Relaxed surfaces of CeNi2Zn (P63/mmc)

Miller indices refer to the conventional cell with roughly a = 5.0 Å, c = 16.4 Å. A slab's termination, or an adsorbate's site, needn't be the most stable one. Unless it was free, the lattice is the bulk crystal's, which may come from another functional.

A (0001) slab (24 Ce, 48 Ni and 24 Zn atoms, net moment 0.1 μB), relaxed in r2SCAN with the first 36 atoms held:
96
Lattice="8.9649 0 0 0 10.306 0 0 0 31.6477" pbc="T T F"
Ni 7.469 0 13.794
Ni 0.756 1.3 13.801
Ni 5.238 1.277 13.801
Ni 2.987 2.577 13.794
Ni 0.756 3.853 13.801
Ni 5.238 3.876 13.801
Ni 7.469 5.153 13.794
Ni 5.238 6.43 13.801
Ni 0.756 6.453 13.801
Ni 2.987 7.73 13.794
Ni 0.756 9.006 13.801
Ni 5.238 9.029 13.801
Ce 2.982 0 15.055
Ce 7.465 2.577 15.055
Ce 2.982 5.153 15.055
Ce 7.465 7.73 15.055
Zn 0 0 15.824
Zn 4.482 2.577 15.824
Zn 0 5.153 15.824
Zn 4.482 7.73 15.824
Ce 5.982 0 16.593
Ce 1.5 2.577 16.593
Ce 5.982 5.153 16.593
Ce 1.5 7.73 16.593
Ni 3.727 1.277 17.846
Ni 8.209 1.3 17.846
Ni 3.727 3.876 17.846
Ni 8.209 3.853 17.846
Ni 3.727 6.43 17.846
Ni 8.209 6.453 17.846
Ni 3.727 9.029 17.846
Ni 8.209 9.006 17.846
Ni 1.495 0 17.854
Ni 5.978 2.577 17.854
Ni 1.495 5.153 17.854
Ni 5.978 7.73 17.854
Zn 0.006 0.066 7.999
Zn 4.488 7.678 7.999
Ce 3.181 0.251 8.287
Ce 7.657 7.502 8.284
Ce 7.301 2.782 8.353
Ce 2.821 4.966 8.352
Ni 7.418 0.046 9.835
Ni 0.783 1.372 9.841
Ni 5.276 6.371 9.838
Ni 2.932 7.69 9.834
Ni 0.781 8.977 9.82
Ni 5.261 9.07 9.821
Ni 5.245 1.323 9.868
Ni 3.009 2.598 9.88
Ni 0.768 3.877 9.876
Ni 5.221 3.87 9.879
Ni 7.491 5.117 9.876
Ni 0.746 6.424 9.867
Ce 7.45 7.762 11.538
Ce 2.967 10.278 11.54
Ce 7.503 2.549 11.617
Ce 3.022 5.179 11.615
Zn 0.013 5.167 11.85
Zn 4.494 7.74 11.807
Zn 0.011 10.299 11.808
Zn 5.957 0.003 11.855
Zn 1.517 2.58 11.865
Zn 4.495 2.564 11.853
Zn 6 5.153 11.863
Zn 1.475 7.729 11.854
Zn 8.952 0.012 19.795
Zn 4.472 2.584 19.839
Zn 7.49 2.574 19.793
Zn 8.954 5.143 19.841
Zn 3.007 5.153 19.793
Zn 4.469 7.716 19.798
Zn 7.448 7.73 19.785
Zn 2.966 10.302 19.783
Ce 5.944 0.027 20.031
Ce 1.461 7.703 20.033
Ce 1.515 2.604 20.108
Ce 5.997 5.121 20.11
Ni 3.7 1.204 21.806
Ni 8.202 1.253 21.779
Ni 6.029 2.53 21.813
Ni 8.186 3.812 21.827
Ni 3.701 3.906 21.828
Ni 1.55 5.193 21.814
Ni 3.737 6.459 21.78
Ni 8.171 6.511 21.81
Ni 5.957 7.765 21.772
Ni 3.715 9.006 21.772
Ni 8.226 9.013 21.769
Ni 1.474 10.285 21.768
Ce 1.661 7.917 23.296
Ce 6.146 10.101 23.295
Ce 1.302 2.326 23.361
Ce 5.79 5.381 23.364
Zn 4.476 2.51 23.649
Zn 8.96 5.204 23.648

A (0001) slab (12 Ce, 24 Ni and 12 Zn atoms, net moment 0.2 μB), relaxed in r2SCAN with the first 18 atoms held:
48
Lattice="5.153 0 0 0 8.9649 0 0 0 30.8788" pbc="T T F"
Ni 1.3 0.756 13.801
Ni 3.853 0.756 13.801
Ni 2.577 2.987 13.794
Ni 1.277 5.238 13.801
Ni 3.876 5.238 13.801
Ni 0 7.469 13.794
Ce 0 2.982 15.055
Ce 2.577 7.465 15.055
Zn 0 0 15.824
Zn 2.577 4.482 15.824
Ce 2.577 1.5 16.593
Ce 0 5.982 16.593
Ni 1.277 3.727 17.846
Ni 3.876 3.727 17.846
Ni 1.3 8.209 17.846
Ni 3.853 8.209 17.846
Ni 0 1.495 17.854
Ni 2.577 5.978 17.854
Zn 0 0.012 7.982
Zn 2.577 4.497 7.979
Ce 0 3.001 8.183
Ce 2.577 7.481 8.179
Ni 1.329 0.786 9.84
Ni 3.824 0.786 9.84
Ni 2.577 2.954 9.842
Ni 1.248 5.265 9.84
Ni 3.905 5.265 9.84
Ni 0 7.434 9.841
Ce 2.577 7.483 11.542
Ce 0 2.999 11.553
Zn 0 0.013 11.814
Zn 2.577 4.5 11.815
Zn 2.577 1.501 11.865
Zn 0 5.982 11.865
Zn 0 2.982 19.796
Zn 2.577 4.468 19.811
Zn 2.577 7.467 19.796
Zn 0 8.949 19.812
Ce 0 5.966 20.045
Ce 2.577 1.484 20.054
Ni 0 1.484 21.786
Ni 1.286 3.723 21.788
Ni 3.867 3.723 21.788
Ni 2.577 5.967 21.784
Ni 1.286 8.195 21.789
Ni 3.867 8.195 21.789
Ce 2.577 1.451 23.245
Ce 0 5.948 23.241
